Relaxed surfaces of SrPtO3 (Pbca)

Miller indices refer to the conventional cell with roughly a = 10.6 Å, b = 9.4 Å, c = 5.6 Å. A slab's termination, or an adsorbate's site, needn't be the most stable one. Unless it was free, the lattice is the bulk crystal's, which may come from another functional.

A (021) slab with Sr6O8 beyond the crystal's formula (O86Pt26Sr32), relaxed in r2SCAN:
144
Lattice="10.6336 0 0 0 14.5992 0 0 0 28.1102" pbc="T T F"
O 3.9 14.594 7.546
O 5.156 10.109 7.819
O 0.271 2.337 7.889
O 7.913 2.408 7.897
O 8.131 9.946 7.913
O 4.071 3.727 7.966
O 1.271 12.18 8.124
Pt 4.07 1.655 8.195
Sr 1.394 4.294 8.525
Sr 6.805 4.382 8.539
Sr 3.911 12.102 8.48
Sr 9.39 11.84 8.564
O 9.417 4.958 8.743
O 6.712 12.545 8.853
Pt 9.423 2.827 9.043
Pt 6.626 10.409 9.023
Sr 1.069 0.318 9.094
Sr 7.032 0.548 9.237
Sr 4.217 8.36 9.185
Sr 9.081 8.27 9.436
O 9.397 0.932 9.611
O 2.846 2.381 9.648
O 5.332 2.419 9.615
O 6.603 8.501 9.576
O 0.015 10.032 9.758
O 2.706 10.109 9.753
Pt 4.074 3.949 9.966
Pt 1.34 11.489 9.96
O 5.346 5.489 10.25
O 2.783 5.487 10.253
O 2.617 13.044 10.42
O 0.092 3.557 10.542
O 8.128 3.553 10.535
O 5.32 11.037 10.508
O 10.62 12.949 10.456
O 7.882 10.967 10.589
Pt 9.422 5.086 10.773
Pt 6.623 12.508 10.891
O 0.042 6.686 11.127
O 8.101 6.604 11.194
O 5.354 14.078 11.234
O 7.923 14.005 11.379
O 4.04 8.132 11.56
O 1.275 0.904 11.683
Pt 4.066 6.111 11.727
Sr 1.38 8.944 11.839
Pt 1.307 13.492 11.899
Sr 3.936 1.486 12.046
Sr 9.319 1.507 12.025
O 4.074 4.1 11.988
Sr 6.69 8.818 12.012
O 1.348 11.451 12.046
O 9.347 9.208 12.376
O 6.603 2.017 12.517
Sr 6.729 4.617 12.536
Sr 3.96 11.928 12.538
Sr 9.325 11.909 12.526
Sr 1.356 4.643 12.602
Pt 9.405 7.186 12.627
O 9.439 5.179 12.838
Pt 6.588 14.581 12.758
O 6.537 12.569 12.944
O 2.797 6.641 13.204
O 5.342 6.661 13.192
O 2.596 14.081 13.343
O 0.025 14.012 13.375
Pt 4.052 8.205 13.575
Pt 1.271 1.003 13.708
O 2.793 9.748 13.864
O 5.34 9.733 13.901
O 10.591 2.507 14.025
O 2.51 2.578 13.991
O 0.042 7.828 14.086
O 8.124 7.758 14.119
O 5.293 0.603 14.209
O 7.84 0.587 14.246
Pt 9.363 9.332 14.402
Pt 6.582 2.13 14.535
O 10.609 10.922 14.735
O 8.037 10.854 14.767
O 5.291 3.675 14.918
O 7.837 3.694 14.907
O 4.097 12.366 15.166
O 1.195 5.156 15.272
Pt 4.046 10.353 15.352
Pt 1.229 3.149 15.483
Sr 9.277 5.692 15.509
Sr 3.905 5.718 15.575
O 4.031 8.318 15.593
Sr 1.309 13.025 15.584
Sr 6.674 13.006 15.572
O 1.286 1.127 15.735
Sr 3.944 1.517 16.098
O 6.559 6.235 16.122
Sr 1.314 8.828 16.085
Sr 6.698 8.85 16.064
O 9.286 13.483 16.064
Pt 9.327 11.442 16.211
Sr 9.253 1.391 16.271
Pt 6.568 4.224 16.384
O 9.359 9.432 16.427
O 6.593 2.203 16.55
O 2.711 10.93 16.731
O 2.532 3.731 16.916
O 5.28 10.856 16.876
O 10.592 3.649 16.983
Pt 4.011 12.427 17.219
Pt 1.212 5.249 17.337
O 2.751 13.968 17.521
O 2.505 6.783 17.575
O 10.542 6.778 17.568
O 5.313 13.897 17.602
O 8.017 11.891 17.691
O 0.013 11.985 17.654
O 5.287 4.846 17.86
O 7.851 4.848 17.858
Pt 6.56 6.386 18.145
Pt 9.293 13.445 18.15
O 7.928 0.226 18.358
O 10.618 0.303 18.352
O 4.031 1.834 18.535
O 5.301 7.916 18.496
O 7.787 7.954 18.462
O 1.236 9.403 18.499
Sr 1.552 2.065 18.675
Sr 6.416 1.975 18.925
Sr 3.602 9.788 18.873
Sr 9.565 10.017 19.016
Pt 1.211 7.508 19.068
Pt 4.007 14.526 19.087
O 3.922 12.39 19.257
O 1.217 5.377 19.367
Sr 1.243 13.094 19.547
Sr 3.828 5.953 19.571
Sr 9.239 6.041 19.585
Sr 6.722 12.833 19.631
Pt 6.563 8.68 19.915
O 9.363 12.754 19.986
O 6.562 6.608 20.144
O 2.503 0.39 20.197
O 2.721 7.928 20.214
O 10.362 7.999 20.221
O 5.478 0.226 20.292
O 6.733 10.34 20.564

A (021) slab with Sr6O8 beyond the crystal's formula (O86Pt26Sr32, net moment 8 μB), relaxed in r2SCAN:
144
Lattice="10.6336 0 0 0 14.5992 0 0 0 28.1102" pbc="T T F"
O 3.549 0.026 7.722
O 5.1 10.129 7.842
O 0.26 2.399 7.893
O 7.929 2.447 7.896
O 8.092 9.951 7.905
O 4.125 3.784 7.987
O 1.266 12.073 8.142
Pt 4.145 1.699 8.169
Sr 6.725 4.394 8.537
Sr 3.943 12.222 8.493
Sr 1.463 4.318 8.562
Sr 9.357 11.848 8.59
O 9.4 4.999 8.746
O 6.685 12.548 8.833
Pt 9.42 2.86 9.014
Pt 6.595 10.407 9.007
Sr 1.206 0.416 9.121
Sr 4.213 8.314 9.208
Sr 7.004 0.583 9.25
Sr 9.069 8.239 9.422
O 9.415 0.959 9.574
O 5.337 2.448 9.639
O 6.586 8.502 9.563
O 10.627 9.994 9.724
O 2.733 2.508 9.821
O 2.656 10.028 9.839
Pt 1.343 11.422 9.948
Pt 4.072 3.975 9.99
O 2.798 5.543 10.264
O 5.379 5.521 10.281
O 0.005 12.919 10.421
O 2.624 12.979 10.435
O 0.051 3.577 10.527
O 8.131 3.557 10.508
O 5.303 11.042 10.499
O 7.86 10.956 10.567
Pt 9.398 5.104 10.777
Pt 6.61 12.509 10.873
O 0.023 6.693 11.142
O 8.089 6.63 11.216
O 5.349 14.081 11.213
O 7.922 14.001 11.355
O 4.073 8.161 11.579
O 1.274 0.857 11.675
Pt 4.079 6.137 11.743
Sr 1.368 8.889 11.891
Pt 1.296 13.454 11.888
Sr 3.92 1.512 11.987
Sr 9.324 1.492 12.004
O 4.061 4.135 12.017
Sr 6.685 8.813 12.022
O 1.301 11.413 12.011
O 9.345 9.221 12.393
O 6.616 2.011 12.501
Sr 6.712 4.617 12.538
Sr 3.96 11.917 12.549
Sr 9.305 11.906 12.525
Sr 1.368 4.639 12.586
Pt 9.394 7.197 12.648
Pt 6.583 14.577 12.738
O 9.424 5.188 12.846
O 6.527 12.564 12.922
O 2.785 6.672 13.2
O 5.34 6.671 13.227
O 2.576 14.038 13.342
O 0.01 13.993 13.357
Pt 4.055 8.222 13.593
Pt 1.269 0.978 13.694
O 5.348 9.74 13.927
O 2.798 9.771 13.876
O 2.512 2.549 13.971
O 10.599 2.496 14
O 0.034 7.839 14.11
O 8.122 7.786 14.139
O 5.285 0.595 14.183
O 7.835 0.564 14.234
Pt 9.364 9.358 14.417
Pt 6.579 2.114 14.517
O 8.057 10.896 14.768
O 10.624 10.942 14.753
O 5.294 3.664 14.884
O 7.849 3.663 14.91
O 4.106 12.371 15.188
O 1.209 5.147 15.264
Pt 4.05 10.357 15.372
Pt 1.239 3.138 15.462
Sr 9.266 5.696 15.524
Sr 3.921 5.718 15.572
O 4.017 8.324 15.609
Sr 1.329 13.029 15.585
Sr 6.673 13.018 15.562
O 1.288 1.114 15.717
Sr 3.949 1.522 16.088
O 6.573 6.201 16.093
Sr 1.31 8.843 16.107
Sr 6.714 8.823 16.124
O 9.332 13.521 16.099
Sr 9.265 1.447 16.219
Pt 9.338 11.48 16.222
Pt 6.555 4.198 16.367
O 9.36 9.478 16.435
O 6.561 2.174 16.531
O 2.711 10.933 16.755
O 2.545 3.705 16.894
O 5.285 10.853 16.897
O 10.61 3.642 16.969
Pt 4.023 12.426 17.237
Pt 1.235 5.231 17.334
O 2.774 13.978 17.543
O 2.503 6.778 17.603
O 10.582 6.758 17.583
O 5.331 13.892 17.611
O 8.009 11.955 17.675
O 10.628 12.015 17.689
O 5.255 4.815 17.829
O 7.835 4.792 17.846
Pt 6.561 6.36 18.12
Pt 9.291 13.512 18.162
O 7.978 0.307 18.271
O 7.901 7.827 18.289
O 0.007 0.342 18.387
O 4.047 1.834 18.547
O 5.297 7.887 18.471
O 1.219 9.376 18.536
Sr 1.565 2.096 18.688
Sr 6.421 2.021 18.902
Sr 3.629 9.752 18.86
Sr 9.427 9.919 18.989
Pt 1.214 7.475 19.096
Pt 4.039 14.528 19.103
O 3.949 12.386 19.277
O 1.234 5.336 19.365
Sr 9.17 6.017 19.548
Sr 1.277 13.086 19.52
Sr 3.908 5.942 19.573
Sr 6.691 12.712 19.617
Pt 6.489 8.637 19.941
O 9.368 12.862 19.968
O 6.508 6.551 20.124
O 2.541 0.384 20.205
O 2.705 7.888 20.214
O 10.374 7.936 20.217
O 5.533 0.207 20.268
O 7.085 10.309 20.388

A (021) slab with O8 beyond the crystal's formula (O80Pt24Sr24), relaxed in r2SCAN:
128
Lattice="10.6336 0 0 0 14.5992 0 0 0 29.2403" pbc="T T F"
O 6.636 2.63 7.939
O 3.962 10.56 8.504
O 10.411 3.118 9.395
O 2.841 3.085 9.467
Pt 6.624 2.104 9.605
O 0.122 7.932 9.585
O 8.08 7.92 9.615
O 7.891 0.722 9.715
O 5.415 0.683 9.754
Pt 9.415 9.214 9.87
O 5.31 3.621 10.156
O 7.889 3.665 10.171
Sr 9.419 5.783 10.227
Pt 4.027 10.507 10.237
O 0.085 10.825 10.152
O 8.108 10.825 10.174
O 1.319 5.291 10.338
O 4.018 12.593 10.315
Pt 1.289 3.23 10.375
Sr 6.74 13.246 10.555
Sr 3.889 5.611 10.737
O 4.038 8.639 10.653
O 1.3 1.266 10.76
Sr 1.354 13.352 10.792
O 9.436 13.524 11.229
O 6.472 6.227 11.301
Sr 3.866 1.644 11.365
Sr 9.399 1.659 11.362
Sr 6.573 8.812 11.358
Sr 1.495 8.86 11.41
Pt 6.581 4.209 11.539
Pt 9.43 11.497 11.502
O 6.627 2.247 11.732
O 9.423 9.541 11.811
O 5.286 10.958 11.784
O 2.879 10.944 11.868
O 0.027 3.732 11.962
O 2.499 3.731 12.016
Pt 4.094 12.501 12.292
Pt 1.238 5.264 12.351
O 2.541 6.778 12.7
O 10.594 6.786 12.662
O 2.823 14.02 12.685
O 5.385 14 12.655
O 0.107 12.166 12.942
O 5.242 4.813 12.998
O 7.798 4.854 13.045
O 8.149 12.145 12.957
Pt 6.503 6.364 13.311
Pt 9.428 13.664 13.256
O 0.08 0.608 13.649
O 8.136 0.597 13.616
O 7.777 7.934 13.645
O 5.225 7.943 13.658
O 4.113 2.018 13.901
O 1.238 9.384 13.949
Pt 4.121 0.015 14.136
Pt 1.225 7.369 14.154
Sr 6.726 2.665 14.306
Sr 9.219 9.969 14.349
Sr 1.386 2.739 14.362
O 1.21 5.346 14.388
Sr 3.916 10.039 14.413
O 4.109 12.578 14.361
Sr 6.717 13.088 14.827
O 9.424 3.182 14.853
Sr 9.248 5.789 14.878
Sr 3.908 5.862 14.934
O 6.525 10.549 14.88
Sr 1.414 13.158 14.892
Pt 9.408 1.158 15.086
Pt 6.512 8.513 15.104
O 6.521 6.51 15.339
O 9.395 13.743 15.292
O 2.856 0.594 15.596
O 5.408 0.585 15.583
O 2.497 7.931 15.625
O 10.554 7.92 15.591
Pt 4.13 2.164 15.929
Pt 1.205 9.463 15.985
O 2.835 3.674 16.196
O 5.391 3.715 16.243
O 2.485 10.982 16.283
O 10.526 10.961 16.298
O 8.093 1.75 16.54
O 0.04 1.742 16.578
O 5.248 9.127 16.586
O 7.81 9.107 16.555
Pt 9.396 3.263 16.889
Pt 6.54 10.626 16.948
O 8.135 4.797 17.224
O 10.606 4.796 17.278
O 7.755 12.183 17.372
O 1.21 13.587 17.429
O 4.006 6.281 17.509
O 5.348 12.17 17.457
Pt 4.053 4.318 17.701
Pt 1.204 11.63 17.738
Sr 9.138 14.267 17.83
O 4.162 2.301 17.94
Sr 1.235 6.869 17.878
Sr 6.767 6.884 17.875
Sr 4.06 14.316 17.883
O 1.197 9.603 18.011
Sr 9.279 9.775 18.449
Sr 6.745 2.917 18.504
O 9.333 7.262 18.48
O 6.595 14.488 18.587
Sr 3.894 9.881 18.686
O 9.314 3.237 18.902
Pt 9.345 5.297 18.865
O 6.615 10.534 18.925
Sr 1.215 2.745 19.013
Pt 6.606 12.62 19.004
O 2.744 4.863 19.069
O 5.324 4.907 19.084
O 2.525 12.302 19.067
O 10.548 12.302 19.088
Pt 1.219 13.913 19.37
O 2.742 7.805 19.525
O 5.219 7.844 19.486
O 2.554 0.608 19.626
Pt 4.009 6.424 19.635
O 10.512 0.596 19.655
O 0.222 5.41 19.845
O 7.793 5.443 19.773
O 6.671 12.567 20.736
O 3.998 5.898 21.302

A (021) slab with O8 beyond the crystal's formula (O80Pt24Sr24, net moment 5.5 μB), relaxed in r2SCAN:
128
Lattice="10.6336 0 0 0 14.5992 0 0 0 29.2403" pbc="T T F"
O 6.545 2.385 7.871
O 3.848 10.375 8.545
O 7.753 8.425 9.091
O 2.818 3.054 9.392
O 10.405 3.136 9.434
Pt 6.539 2.1 9.637
O 5.254 0.711 9.713
O 7.849 0.738 9.729
O 10.388 7.839 9.746
Pt 9.148 9.255 9.855
O 5.269 3.687 10.096
O 7.821 3.655 10.11
O 10.573 10.732 10.085
O 1.362 5.284 10.348
Pt 3.922 10.476 10.288
O 7.986 10.915 10.26
O 3.963 12.55 10.324
Pt 1.328 3.216 10.37
Sr 9.439 5.552 10.373
Sr 6.625 13.331 10.511
O 3.923 8.542 10.679
O 1.266 1.276 10.763
Sr 3.933 5.88 10.756
Sr 1.354 13.376 10.816
O 6.532 6.292 11.236
O 9.417 13.536 11.235
Sr 9.356 1.656 11.347
Sr 3.884 1.658 11.428
Sr 1.379 8.843 11.39
Sr 6.409 8.868 11.355
Pt 6.537 4.238 11.492
Pt 9.401 11.513 11.51
O 6.528 2.255 11.745
O 9.423 9.55 11.81
O 0.025 3.747 11.944
O 5.168 10.898 11.889
O 2.762 10.959 11.905
O 2.509 3.691 12.006
Pt 4.03 12.491 12.315
Pt 1.278 5.241 12.362
O 10.611 6.74 12.681
O 2.552 6.766 12.725
O 5.359 13.974 12.672
O 2.801 14.057 12.698
O 5.228 4.881 12.944
O 0.12 12.18 12.917
O 7.791 4.862 12.982
O 8.179 12.16 13.001
Pt 6.525 6.396 13.262
Pt 9.445 13.683 13.257
O 8.136 0.603 13.612
O 0.078 0.651 13.631
O 7.799 7.945 13.626
O 5.246 7.965 13.627
O 1.205 9.348 13.947
O 4.108 2.029 13.951
Pt 4.103 0.012 14.154
Pt 1.23 7.341 14.171
Sr 6.697 2.657 14.273
Sr 9.215 9.98 14.342
Sr 1.393 2.736 14.386
O 1.242 5.314 14.4
Sr 3.907 10.034 14.375
O 4.063 12.585 14.376
O 9.392 3.214 14.841
Sr 9.241 5.792 14.854
O 6.571 10.542 14.864
Sr 1.419 13.147 14.899
Sr 6.727 13.093 14.865
Sr 3.937 5.871 14.967
Pt 9.404 1.187 15.07
Pt 6.53 8.516 15.086
O 6.525 6.499 15.29
O 9.428 13.779 15.293
O 2.835 0.583 15.615
O 5.388 0.563 15.614
O 2.497 7.925 15.628
O 10.556 7.877 15.61
Pt 4.109 2.132 15.978
Pt 1.189 9.444 15.984
O 2.454 10.967 16.239
O 5.405 3.646 16.296
O 2.843 3.666 16.258
O 10.514 10.947 16.324
O 8.082 1.761 16.515
O 7.832 9.07 16.543
O 0.023 1.788 16.559
O 5.275 9.153 16.569
Pt 9.355 3.287 16.878
Pt 6.604 10.636 16.925
O 8.125 4.837 17.235
O 10.609 4.781 17.296
O 7.871 12.169 17.335
O 5.466 12.229 17.351
O 1.21 13.577 17.43
O 4.106 6.273 17.495
Pt 4.097 4.29 17.748
Pt 1.232 11.614 17.73
Sr 6.75 6.869 17.812
Sr 9.255 14.284 17.85
Sr 1.278 6.872 17.893
Sr 4.225 14.259 17.885
O 4.102 2.236 18.004
O 1.217 9.591 18.006
Sr 9.28 9.751 18.425
Sr 6.701 2.648 18.484
O 9.368 7.251 18.477
O 6.71 14.585 18.561
Sr 4.009 9.796 18.729
Sr 1.194 2.976 18.867
O 9.272 3.244 18.892
Pt 9.305 5.312 18.87
O 6.67 10.577 18.917
O 2.647 12.212 18.98
Pt 6.711 12.651 18.952
O 5.365 4.841 19.144
O 2.813 4.873 19.131
O 0.06 12.395 19.155
Pt 1.485 13.872 19.386
O 0.246 0.688 19.494
O 2.785 7.79 19.511
O 5.38 7.817 19.527
Pt 4.095 6.428 19.603
O 0.228 5.392 19.807
O 7.815 5.474 19.848
O 2.881 0.103 20.149
O 6.786 12.752 20.695
O 4.089 6.143 21.37
